Crystal record: CaTlO6Br (P312)

CaTlO6Br was built from BaTlO6I (P312; itself a constructed crystal) by replacing Ba by Ca, then replacing I by Br.

Method
r2SCAN: meta-GGA DFT (our DFT code), gave the structure
HSE06: hybrid DFT (VASP), at the r2SCAN geometry
PBEsol: plane-wave DFT (our DFT code), relaxed for itself

Computing times, on virtual CPUs of a shared AMD EPYC server
Method | k-points | One run
r2SCAN (our DFT code) | 5×5×5 | 34 s on 1 CPU
PBEsol (our DFT code) | 5×5×5 | 20 s on 1 CPU
r2SCAN+D3(BJ)-ATM (our DFT code) | 5×5×5 | 53 s on 1 CPU
HSE06 (VASP) | 3×3×3 | not given
RS-DDH+SOC (our DFT code) | 3×3×3 | 2.6 min on 2 CPUs
One run is the wall time to compute the 9-atom cell from scratch, at fixed geometry with those k-points, plus any analysis of its bands, orbitals and charges, which differs between methods. One run of RS-DDH+SOC (our DFT code) leaves out the run for its permittivity.

Spin-orbit coupling is left out of the properties listed below, though the crystal holds Tl. The formation energy's elemental references include the Br2 molecule.

Structure
The crystal is trigonal (P312). Its primitive cell in POSCAR format:
CaTlO6Br
1.0
5.3581 0 0
-2.679 4.6402 0
0 0 4.8669
O Br Ca Tl
6 1 1 1
Direct
0.3939 0.0608 0.7846
0.9392 0.3331 0.7846
0.6669 0.6061 0.7846
0.9392 0.6061 0.2154
0.6669 0.0608 0.2154
0.3939 0.3331 0.2154
0.6667 0.3333 0
0.3333 0.6667 0.5
0 0 0

Properties
Property | r2SCAN | HSE06 | PBEsol
Band gap (eV) | 1.30 | 2.44 | 0.79
Formation energy (eV/atom) | −0.678 | n/a | −0.699
Volume per atom (Å³) | 13.45 | n/a | 13.39
Bulk modulus (GPa) | n/a | n/a | 89
Harmonic-mean electron mass (m_e) | 0.463 | n/a | 0.440

In r2SCAN the gap is indirect; the valence edge is mainly O p. In VASP, PBEsol gives a band gap of 0.71 eV (while in our DFT code it gives 0.79 eV). GAM in the program VASP disagrees on the formation energy, giving −0.373 eV/atom. The machine-learned potential MACE-MPA-0 disagrees on the bulk modulus, giving 58 GPa.

Stability
At 0 K, r2SCAN finds a vibration that is very soft or unstable, though PBEsol finds no imaginary vibration at the zone centre.